Relaxed crystal structures

CoNiAs2 (Pnnm), relaxed in r2SCAN:
{"group": "Pnnm", "cell": {"a": 5.008, "b": 6.171, "c": 3.571}, "sites": [["Co", "2a", 0, 0, 0], ["Ni", "2d", 0, 0.5, 0.5], ["As", "4g", 0.2507, 0.3344, 0]]}

CoNiAs2 (Pnnm), no spin, relaxed in r2SCAN:
{"group": "Pnnm", "cell": {"a": 4.986, "b": 6.174, "c": 3.572}, "sites": [["Co", "2a", 0, 0, 0], ["Ni", "2d", 0, 0.5, 0.5], ["As", "4g", 0.2504, 0.3346, 0]]}

NiHg3In (R-3m), relaxed in r2SCAN:
{"group": "R-3m", "cell": {"a": 8.683, "c": 5.124}, "sites": [["Ni", "3a", 0, 0, 0], ["In", "3b", 0, 0, 0.5], ["Hg", "9d", 0.5, 0, 0.5]]}

Ni3InAs (P-6m2), relaxed in r2SCAN:
{"group": "P-6m2", "cell": {"a": 3.923, "c": 5.275}, "sites": [["Ni", "2g", 0, 0, 0.2356], ["As", "1c", "1/3", "2/3", 0], ["Ni", "1e", "2/3", "1/3", 0], ["In", "1f", "2/3", "1/3", 0.5]]}
